Relaxed structures from a DFT study of SiMe4 adsorbed on Ir(111), with a quarter layer of O in fcc hollows (2×2)

They can include metastable forms and reference structures, such as a clean host or a free molecule. Learned potentials proposed many of the starting structures, and made any amorphous part.

A slab (C4H12Ir64O4Si), relaxed in r2SCAN+rVV10 with the first 32 atoms held:
85
Lattice="10.8437 0 0 -5.4218 9.3909 0 0 0 29" pbc="T T F"
Ir 0 1.565 5
Ir 2.711 1.565 5
Ir 5.422 1.565 5
Ir 8.133 1.565 5
Ir -1.355 3.913 5
Ir 1.355 3.913 5
Ir 4.066 3.913 5
Ir 6.777 3.913 5
Ir -2.711 6.261 5
Ir 0 6.261 5
Ir 2.711 6.261 5
Ir 5.422 6.261 5
Ir -4.066 8.608 5
Ir -1.355 8.608 5
Ir 1.355 8.608 5
Ir 4.066 8.608 5
Ir 1.355 0.783 7.213
Ir 4.066 0.783 7.213
Ir 6.777 0.783 7.213
Ir 9.488 0.783 7.213
Ir 0 3.13 7.213
Ir 2.711 3.13 7.213
Ir 5.422 3.13 7.213
Ir 8.133 3.13 7.213
Ir -1.355 5.478 7.213
Ir 1.355 5.478 7.213
Ir 4.066 5.478 7.213
Ir 6.777 5.478 7.213
Ir -2.711 7.826 7.213
Ir 0 7.826 7.213
Ir 2.711 7.826 7.213
Ir 5.422 7.826 7.213
Ir -1.352 2.349 9.382
Ir 1.361 2.347 9.396
Ir 4.07 2.35 9.395
Ir 6.779 2.347 9.397
Ir -2.703 4.69 9.377
Ir 0.001 4.691 9.381
Ir 2.722 4.689 9.393
Ir 5.419 4.689 9.399
Ir -4.062 7.046 9.38
Ir -1.351 7.041 9.399
Ir 1.36 7.045 9.381
Ir 4.07 7.039 9.396
Ir -5.414 9.387 9.38
Ir -2.712 9.386 9.379
Ir 0.009 9.386 9.377
Ir 2.713 9.387 9.382
Ir 0.052 1.595 11.633
Ir 2.639 1.589 11.62
Ir 5.493 1.586 11.62
Ir 8.08 1.597 11.636
Ir 1.342 3.841 11.627
Ir 6.792 3.845 11.625
Ir -1.353 3.913 11.559
Ir 4.069 3.915 11.62
Ir -2.653 6.293 11.633
Ir -0.059 6.295 11.634
Ir 2.766 6.308 11.623
Ir 5.367 6.306 11.623
Ir -1.354 8.539 11.631
Ir 4.068 8.547 11.632
Ir -4.063 8.608 11.56
Ir 1.357 8.607 11.559
O 4.066 0.784 12.829
O 9.489 0.781 12.844
O 1.358 5.476 12.834
O 6.775 5.477 12.836
H 4.064 3.275 13.462
H 3.185 4.696 14.243
C 4.066 4.058 14.28
H 4.984 4.644 14.279
H 2.448 1.212 14.785
H 5.524 1.157 14.881
H 1.544 2.526 15.543
C 2.42 1.881 15.649
H 6.422 2.408 15.748
C 5.51 1.805 15.761
Si 3.988 2.882 15.776
H 2.273 1.266 16.541
H 5.547 1.165 16.646
C 3.958 3.977 17.292
H 3.089 4.638 17.288
H 4.854 4.599 17.352
H 3.912 3.37 18.2

A slab (C4H12Ir64O4Si), relaxed in r2SCAN+rVV10 with the first 32 atoms held:
85
Lattice="10.8437 0 0 -5.4218 9.3909 0 0 0 29" pbc="T T F"
Ir 0 1.565 5
Ir 2.711 1.565 5
Ir 5.422 1.565 5
Ir 8.133 1.565 5
Ir -1.355 3.913 5
Ir 1.355 3.913 5
Ir 4.066 3.913 5
Ir 6.777 3.913 5
Ir -2.711 6.261 5
Ir 0 6.261 5
Ir 2.711 6.261 5
Ir 5.422 6.261 5
Ir -4.066 8.608 5
Ir -1.355 8.608 5
Ir 1.355 8.608 5
Ir 4.066 8.608 5
Ir 1.355 0.783 7.213
Ir 4.066 0.783 7.213
Ir 6.777 0.783 7.213
Ir 9.488 0.783 7.213
Ir 0 3.13 7.213
Ir 2.711 3.13 7.213
Ir 5.422 3.13 7.213
Ir 8.133 3.13 7.213
Ir -1.355 5.478 7.213
Ir 1.355 5.478 7.213
Ir 4.066 5.478 7.213
Ir 6.777 5.478 7.213
Ir -2.711 7.826 7.213
Ir 0 7.826 7.213
Ir 2.711 7.826 7.213
Ir 5.422 7.826 7.213
Ir 1.357 2.347 9.397
Ir 4.07 2.349 9.382
Ir 6.783 2.346 9.397
Ir -1.352 2.35 9.395
Ir -2.7 4.689 9.393
Ir -0.003 4.689 9.399
Ir 2.719 4.69 9.377
Ir 5.423 4.691 9.381
Ir -4.061 7.045 9.381
Ir -1.351 7.039 9.396
Ir 1.359 7.046 9.379
Ir 4.071 7.041 9.4
Ir -5.413 9.386 9.377
Ir -2.709 9.387 9.382
Ir 0.007 9.387 9.38
Ir 2.71 9.386 9.38
Ir 0.07 1.585 11.618
Ir 2.658 1.597 11.635
Ir 5.473 1.595 11.633
Ir 8.061 1.589 11.622
Ir 1.37 3.845 11.624
Ir 6.764 3.841 11.627
Ir -1.353 3.915 11.62
Ir 4.068 3.913 11.559
Ir -2.655 6.307 11.624
Ir -0.054 6.307 11.621
Ir 2.769 6.293 11.633
Ir 5.363 6.295 11.634
Ir -1.354 8.547 11.632
Ir 4.068 8.54 11.632
Ir -4.065 8.607 11.559
Ir 1.359 8.608 11.56
O 4.066 0.782 12.843
O 9.488 0.784 12.832
O 1.354 5.477 12.837
O 6.78 5.476 12.833
H -1.341 3.275 13.469
H -0.521 4.77 14.187
C -1.341 4.06 14.284
H -2.302 4.569 14.339
H 0.497 1.307 14.669
H 8.3 1.101 15.049
H 1.389 2.712 15.256
C 0.579 2.017 15.495
Si -1.031 2.919 15.775
C 8.377 1.74 15.931
H 7.432 2.278 16.042
H 0.874 1.456 16.386
H 8.494 1.092 16.803
H -0.085 4.747 17.164
C -0.91 4.04 17.267
H -1.829 4.612 17.412
H -0.736 3.453 18.173

A slab (C4H12Ir64O4Si), relaxed in r2SCAN+rVV10 with the first 32 atoms held:
85
Lattice="10.8437 0 0 -5.4218 9.3909 0 0 0 29" pbc="T T F"
Ir 0 1.565 5
Ir 2.711 1.565 5
Ir 5.422 1.565 5
Ir 8.133 1.565 5
Ir -1.355 3.913 5
Ir 1.355 3.913 5
Ir 4.066 3.913 5
Ir 6.777 3.913 5
Ir -2.711 6.261 5
Ir 0 6.261 5
Ir 2.711 6.261 5
Ir 5.422 6.261 5
Ir -4.066 8.608 5
Ir -1.355 8.608 5
Ir 1.355 8.608 5
Ir 4.066 8.608 5
Ir 1.355 0.783 7.213
Ir 4.066 0.783 7.213
Ir 6.777 0.783 7.213
Ir 9.488 0.783 7.213
Ir 0 3.13 7.213
Ir 2.711 3.13 7.213
Ir 5.422 3.13 7.213
Ir 8.133 3.13 7.213
Ir -1.355 5.478 7.213
Ir 1.355 5.478 7.213
Ir 4.066 5.478 7.213
Ir 6.777 5.478 7.213
Ir -2.711 7.826 7.213
Ir 0 7.826 7.213
Ir 2.711 7.826 7.213
Ir 5.422 7.826 7.213
Ir 1.36 2.345 9.4
Ir 6.782 2.343 9.396
Ir -1.351 2.351 9.38
Ir 4.071 2.35 9.38
Ir -2.703 4.691 9.38
Ir 0 4.691 9.38
Ir 2.719 4.692 9.377
Ir 5.423 4.692 9.382
Ir -4.062 7.043 9.382
Ir -1.35 7.042 9.397
Ir 1.359 7.049 9.399
Ir 4.068 7.042 9.397
Ir -5.414 9.386 9.377
Ir -2.71 9.386 9.381
Ir 0.008 9.386 9.389
Ir 2.708 9.386 9.398
Ir 0.058 1.597 11.633
Ir 2.65 1.601 11.633
Ir 5.478 1.617 11.619
Ir 8.078 1.611 11.625
Ir 1.357 3.847 11.633
Ir -1.352 3.911 11.56
Ir 4.068 3.911 11.559
Ir 6.78 3.854 11.632
Ir -2.658 6.288 11.633
Ir -0.067 6.286 11.626
Ir 2.776 6.283 11.623
Ir 5.367 6.292 11.635
Ir -1.372 8.533 11.623
Ir 4.082 8.542 11.62
Ir -4.064 8.608 11.558
Ir 1.361 8.606 11.62
O 4.069 0.782 12.829
O 9.485 0.783 12.837
O 1.354 5.481 12.836
O 6.777 5.478 12.844
H 0.814 8.94 13.465
H 2.514 8.914 14.194
H 1.465 7.459 14.328
C 1.494 8.546 14.281
H 5.422 2.105 14.678
H -1.686 8.953 15.021
H 7.075 2.184 15.291
C 6.068 1.819 15.512
Si 0.636 9.362 15.772
C -1.098 8.688 15.902
H -1.094 7.598 15.99
H 5.712 2.342 16.403
H -1.611 9.09 16.779
H 2.677 9.271 17.183
C 1.655 8.899 17.27
H 1.701 7.816 17.402
H 1.219 9.327 18.176

A slab (C4H12Ir64O4Si), relaxed in rev-vdW-DF2 with the first 32 atoms held:
85
Lattice="10.9141 0 0 -5.4571 9.4519 0 0 0 29.1885" pbc="T T F"
Ir 0 1.575 5.033
Ir 2.729 1.575 5.033
Ir 5.457 1.575 5.033
Ir 8.186 1.575 5.033
Ir -1.364 3.938 5.033
Ir 1.364 3.938 5.033
Ir 4.092 3.938 5.033
Ir 6.821 3.938 5.033
Ir -2.729 6.302 5.033
Ir 0 6.302 5.033
Ir 2.729 6.302 5.033
Ir 5.457 6.302 5.033
Ir -4.092 8.664 5.033
Ir -1.364 8.664 5.033
Ir 1.364 8.664 5.033
Ir 4.092 8.664 5.033
Ir 1.364 0.788 7.26
Ir 4.092 0.788 7.26
Ir 6.821 0.788 7.26
Ir 9.55 0.788 7.26
Ir 0 3.15 7.26
Ir 2.729 3.15 7.26
Ir 5.457 3.15 7.26
Ir 8.186 3.15 7.26
Ir -1.364 5.514 7.26
Ir 1.364 5.514 7.26
Ir 4.092 5.514 7.26
Ir 6.821 5.514 7.26
Ir -2.729 7.877 7.26
Ir 0 7.877 7.26
Ir 2.729 7.877 7.26
Ir 5.457 7.877 7.26
Ir -1.361 2.363 9.444
Ir -2.723 4.722 9.439
Ir 0 4.722 9.442
Ir 2.736 4.722 9.448
Ir -4.09 7.091 9.442
Ir 1.368 7.091 9.443
Ir -5.451 9.448 9.442
Ir -2.729 9.448 9.442
Ir 0.007 9.448 9.439
Ir 2.73 9.449 9.444
Ir 1.369 2.362 9.463
Ir 4.095 2.368 9.457
Ir 6.823 2.362 9.464
Ir 5.454 4.721 9.457
Ir -1.361 7.087 9.467
Ir 4.096 7.085 9.464
Ir -1.362 3.938 11.633
Ir -4.09 8.663 11.635
Ir 1.366 8.662 11.633
Ir 0.049 1.602 11.705
Ir 2.667 1.598 11.699
Ir 5.516 1.595 11.694
Ir 8.134 1.605 11.709
Ir 1.35 3.872 11.692
Ir 4.097 3.936 11.682
Ir 6.832 3.877 11.696
Ir -2.676 6.331 11.706
Ir -0.056 6.333 11.707
Ir 2.779 6.347 11.696
Ir 5.405 6.343 11.7
Ir -1.363 8.604 11.706
Ir 4.094 8.608 11.706
O 4.091 0.791 12.931
O 9.551 0.788 12.935
O 1.367 5.511 12.925
O 6.817 5.513 12.93
H 3.583 4.203 13.611
H 4.455 2.769 14.377
C 4.227 3.838 14.474
H 5.151 4.428 14.53
H 0.92 3.557 14.8
H 2.182 6.344 15.184
H 1.69 2.106 15.482
C 1.477 3.17 15.668
Si 3.056 4.144 15.95
C 2.715 5.984 16.077
H 3.649 6.559 16.173
H 0.814 3.233 16.546
H 2.091 6.209 16.956
H 4.177 2.44 17.392
C 3.96 3.516 17.475
H 4.913 4.044 17.623
H 3.346 3.668 18.376

A slab (C4H12Ir64O4Si), relaxed in vdW-DF2 with the first 32 atoms held:
85
Lattice="11.2731 0 0 -5.6365 9.7628 0 0 0 30.1484" pbc="T T F"
Ir 0 1.627 5.198
Ir 2.818 1.627 5.198
Ir 5.637 1.627 5.198
Ir 8.455 1.627 5.198
Ir -1.409 4.068 5.198
Ir 1.409 4.068 5.198
Ir 4.227 4.068 5.198
Ir 7.045 4.068 5.198
Ir -2.818 6.509 5.198
Ir 0 6.509 5.198
Ir 2.818 6.509 5.198
Ir 5.637 6.509 5.198
Ir -4.227 8.949 5.198
Ir -1.409 8.949 5.198
Ir 1.409 8.949 5.198
Ir 4.227 8.949 5.198
Ir 1.409 0.814 7.499
Ir 4.227 0.814 7.499
Ir 7.045 0.814 7.499
Ir 9.864 0.814 7.499
Ir 0 3.254 7.499
Ir 2.818 3.254 7.499
Ir 5.637 3.254 7.499
Ir 8.455 3.254 7.499
Ir -1.409 5.695 7.499
Ir 1.409 5.695 7.499
Ir 4.227 5.695 7.499
Ir 7.045 5.695 7.499
Ir -2.818 8.136 7.499
Ir 0 8.136 7.499
Ir 2.818 8.136 7.499
Ir 5.637 8.136 7.499
Ir -1.407 2.441 9.746
Ir 4.23 2.441 9.748
Ir -2.81 4.877 9.74
Ir 0 4.879 9.745
Ir 2.827 4.876 9.744
Ir 5.637 4.879 9.748
Ir -4.225 7.323 9.745
Ir 1.411 7.323 9.745
Ir -5.629 9.758 9.741
Ir -2.818 9.76 9.745
Ir 0.008 9.758 9.74
Ir 2.819 9.761 9.746
Ir 1.41 2.44 9.767
Ir 7.046 2.441 9.768
Ir -1.409 7.322 9.771
Ir 4.228 7.322 9.768
Ir -1.406 4.067 12.005
Ir 4.23 4.066 12.015
Ir -4.224 8.948 12.005
Ir 1.411 8.947 12.005
Ir 0.089 1.678 12.112
Ir 2.712 1.682 12.109
Ir 5.735 1.677 12.106
Ir 8.358 1.683 12.114
Ir 1.403 3.955 12.103
Ir 7.051 3.957 12.107
Ir -2.726 6.563 12.114
Ir -0.104 6.569 12.114
Ir 2.913 6.57 12.104
Ir 5.536 6.573 12.11
Ir -1.41 8.842 12.114
Ir 4.228 8.846 12.113
O 4.225 0.821 13.243
O 1.409 5.695 13.236
O 7.038 5.693 13.243
O 9.862 0.815 13.253
H 4.087 4.144 14.378
H 1.112 3.89 15.309
H 4.591 2.813 15.435
C 4.444 3.896 15.397
H 5.414 4.384 15.527
H 2.549 6.627 15.461
H 1.615 2.535 16.328
C 1.499 3.623 16.297
C 2.935 6.377 16.454
Si 3.141 4.503 16.645
H 3.889 6.898 16.584
H 0.738 3.897 17.034
H 2.235 6.778 17.192
C 3.743 4.084 18.393
H 3.877 3.006 18.518
H 4.701 4.566 18.609
H 3.025 4.42 19.147
